Relaxed surfaces of FeGaRh2 (P4/mmm)

Miller indices refer to the conventional cell with roughly a = 4.2 Å, c = 3.0 Å. A slab's termination, or an adsorbate's site, needn't be the most stable one. Unless it was free, the lattice is the bulk crystal's, which may come from another functional.

A (100) slab (4 Fe, 4 Ga and 8 Rh atoms), relaxed in r2SCAN with the first 8 atoms held:
16
Lattice="4.2278 0 0 0 5.9758 0 0 0 20.6817" pbc="T T F"
Fe 0 0 5.889
Fe 0 2.988 5.889
Rh 2.114 1.494 6.028
Rh 2.114 4.482 6.028
Ga 2.114 0 8.034
Rh 0 1.494 8.034
Ga 2.114 2.988 8.034
Rh 0 4.482 8.034
Rh 2.114 1.494 10.118
Rh 2.114 4.482 10.118
Fe 0 0 10.163
Fe 0 2.988 10.163
Rh 0 1.494 12.184
Rh 0 4.482 12.184
Ga 2.114 0 12.316
Ga 2.114 2.988 12.316

A (100) slab with O added as an adsorbate (8 Fe, 8 Ga, 1 O and 16 Rh atoms), relaxed in r2SCAN with the first 16 atoms held:
33
Lattice="4.2278 5.9758 0 -4.2278 5.9758 0 0 0 20.6817" pbc="T T F"
Ga -2.114 2.988 5.849
Ga 2.114 2.988 5.849
Ga -2.114 5.976 5.849
Ga 2.114 5.976 5.849
Rh 0 1.494 5.999
Rh 0 4.482 5.999
Rh 0 7.47 5.999
Rh 0 10.458 5.999
Fe 0 0 8.034
Fe 0 2.988 8.034
Rh -2.114 4.482 8.034
Rh 2.114 4.482 8.034
Fe 0 5.976 8.034
Rh -2.114 7.47 8.034
Rh 2.114 7.47 8.034
Fe 0 8.964 8.034
Ga -2.108 2.988 10.104
Ga 2.108 2.987 10.125
Rh 0.005 4.482 10.146
Ga -2.108 5.975 10.104
Ga 2.108 5.976 10.124
Rh -0.001 1.506 10.158
Rh -0.001 7.458 10.158
Rh -0.015 10.458 10.159
Rh -2.217 4.482 12.111
Rh -2.11 7.44 12.122
Rh 2.118 7.5 12.122
Rh 2.208 4.482 12.158
Fe -0.015 0.025 12.286
Fe -0.015 8.939 12.286
Fe -0.009 2.994 12.38
Fe -0.009 5.969 12.381
O 0.449 4.482 13.387

A (100) slab with O added as an adsorbate (8 Fe, 8 Ga, 1 O and 16 Rh atoms), relaxed in r2SCAN with the first 16 atoms held:
33
Lattice="4.2278 5.9758 0 -4.2278 5.9758 0 0 0 20.6817" pbc="T T F"
Ga -2.114 2.988 5.849
Ga 2.114 2.988 5.849
Ga -2.114 5.976 5.849
Ga 2.114 5.976 5.849
Rh 0 1.494 5.999
Rh 0 4.482 5.999
Rh 0 7.47 5.999
Rh 0 10.458 5.999
Fe 0 0 8.034
Fe 0 2.988 8.034
Rh -2.114 4.482 8.034
Rh 2.114 4.482 8.034
Fe 0 5.976 8.034
Rh -2.114 7.47 8.034
Rh 2.114 7.47 8.034
Fe 0 8.964 8.034
Rh 0 1.494 10.136
Ga -2.105 2.986 10.116
Ga 2.105 2.986 10.116
Ga -2.123 5.978 10.116
Ga 2.123 5.978 10.116
Rh 0 4.479 10.151
Rh 0 7.47 10.173
Rh 0 10.46 10.151
Rh -2.114 4.482 12.12
Rh 2.114 4.482 12.12
Rh -2.041 7.47 12.141
Rh 2.041 7.47 12.141
Fe 0 5.964 12.294
Fe 0 8.975 12.294
Fe 0 3.029 12.355
Fe 0 11.911 12.355
O 0 1.495 13.355

A (100) slab (8 Fe, 8 Ga and 16 Rh atoms), relaxed in r2SCAN with the first 16 atoms held:
32
Lattice="4.2278 5.9758 0 -4.2278 5.9758 0 0 0 20.6817" pbc="T T F"
Ga -2.114 2.988 5.849
Ga 2.114 2.988 5.849
Ga -2.114 5.976 5.849
Ga 2.114 5.976 5.849
Rh 0 1.494 5.999
Rh 0 4.482 5.999
Rh 0 7.47 5.999
Rh 0 10.458 5.999
Fe 0 0 8.034
Fe 0 2.988 8.034
Rh -2.114 4.482 8.034
Rh 2.114 4.482 8.034
Fe 0 5.976 8.034
Rh -2.114 7.47 8.034
Rh 2.114 7.47 8.034
Fe 0 8.964 8.034
Ga -2.114 2.988 10.111
Ga 2.114 2.988 10.111
Ga -2.114 5.976 10.111
Ga 2.114 5.976 10.111
Rh 0 1.494 10.164
Rh 0 4.482 10.165
Rh 0 7.47 10.164
Rh 0 10.458 10.164
Rh -2.114 4.482 12.131
Rh 2.114 4.482 12.132
Rh -2.114 7.47 12.132
Rh 2.114 7.47 12.132
Fe 0 0 12.299
Fe 0 2.988 12.3
Fe 0 5.976 12.3
Fe 0 8.964 12.299
